Relaxed crystal structures

Yb4As2O (I4/mmm), relaxed in r2SCAN:
{"group": "I4/mmm", "cell": {"a": 4.504, "c": 15.134}, "sites": [["Yb", "4c", 0, 0.5, 0], ["Yb", "4e", 0, 0, 0.1717], ["As", "4e", 0, 0, 0.3644], ["O", "2a", 0, 0, 0]]}

Yb4Sb2O (I4/mmm), relaxed in r2SCAN:
{"group": "I4/mmm", "cell": {"a": 4.643, "c": 16.004}, "sites": [["Yb", "4c", 0, 0.5, 0], ["Yb", "4e", 0, 0, 0.1643], ["Sb", "4e", 0, 0, 0.3613], ["O", "2a", 0, 0, 0]]}

Eu4As2O (I4/mmm), relaxed in r2SCAN:
{"group": "I4/mmm", "cell": {"a": 4.738, "c": 15.933}, "sites": [["Eu", "4c", 0, 0.5, 0], ["Eu", "4e", 0, 0, 0.1727], ["As", "4e", 0, 0, 0.3648], ["O", "2a", 0, 0, 0]]}

Yb4Ge2O (I4/mmm), relaxed in r2SCAN:
{"group": "I4/mmm", "cell": {"a": 4.517, "c": 15.331}, "sites": [["Yb", "4c", 0, 0.5, 0], ["Yb", "4e", 0, 0, 0.1737], ["Ge", "4e", 0, 0, 0.3668], ["O", "2a", 0, 0, 0]]}

Hf4B2O (P-3m1), relaxed in r2SCAN:
{"group": "P-3m1", "cell": {"a": 3.145, "c": 11.474}, "sites": [["Hf", "2c", 0, 0, 0.1519], ["Hf", "2d", "1/3", "2/3", 0.3765], ["B", "2d", "1/3", "2/3", -0.0017], ["O", "1b", 0, 0, 0.5]]}

Hf4B2O (R-3m), relaxed in r2SCAN:
{"group": "R-3m", "cell": {"a": 3.185, "c": 33.741}, "sites": [["Hf", "6c", 0, 0, 0.4485], ["Hf", "6c", 0, 0, 0.2928], ["B", "6c", 0, 0, 0.1663], ["O", "3a", 0, 0, 0]]}

Yb4Sn2O (I4/mmm), relaxed in r2SCAN:
{"group": "I4/mmm", "cell": {"a": 4.636, "c": 16.218}, "sites": [["Yb", "4c", 0, 0.5, 0], ["Yb", "4e", 0, 0, 0.1676], ["Sn", "4e", 0, 0, 0.3637], ["O", "2a", 0, 0, 0]]}

Lu4In2O (I4/mmm), relaxed in r2SCAN:
{"group": "I4/mmm", "cell": {"a": 4.515, "c": 15.936}, "sites": [["Lu", "4c", 0, 0.5, 0], ["Lu", "4e", 0, 0, 0.1671], ["In", "4e", 0, 0, 0.3615], ["O", "2a", 0, 0, 0]]}

Lu4Al2O (I4/mmm), relaxed in r2SCAN:
{"group": "I4/mmm", "cell": {"a": 4.456, "c": 15.548}, "sites": [["Lu", "4c", 0, 0.5, 0], ["Lu", "4e", 0, 0, 0.1682], ["Al", "4e", 0, 0, 0.3641], ["O", "2a", 0, 0, 0]]}

Lu4Ga2O (I4/mmm), relaxed in r2SCAN:
{"group": "I4/mmm", "cell": {"a": 4.405, "c": 15.239}, "sites": [["Lu", "4c", 0, 0.5, 0], ["Lu", "4e", 0, 0, 0.1734], ["Ga", "4e", 0, 0, 0.3645], ["O", "2a", 0, 0, 0]]}

Lu4Ge2O (I4/mmm), relaxed in r2SCAN:
{"group": "I4/mmm", "cell": {"a": 4.331, "c": 15.419}, "sites": [["Lu", "4c", 0, 0.5, 0], ["Lu", "4e", 0, 0, 0.1777], ["Ge", "4e", 0, 0, 0.3646], ["O", "2a", 0, 0, 0]]}

Gd4Ga2O (I4/mmm), relaxed in r2SCAN:
{"group": "I4/mmm", "cell": {"a": 4.594, "c": 15.872}, "sites": [["Gd", "4c", 0, 0.5, 0], ["Gd", "4e", 0, 0, 0.1779], ["Ga", "4e", 0, 0, 0.366], ["O", "2a", 0, 0, 0]]}

Eu4Bi2O (I4/mmm), relaxed in r2SCAN:
{"group": "I4/mmm", "cell": {"a": 4.919, "c": 17.112}, "sites": [["Eu", "4c", 0, 0.5, 0], ["Eu", "4e", 0, 0, 0.1642], ["Bi", "4e", 0, 0, 0.3606], ["O", "2a", 0, 0, 0]]}
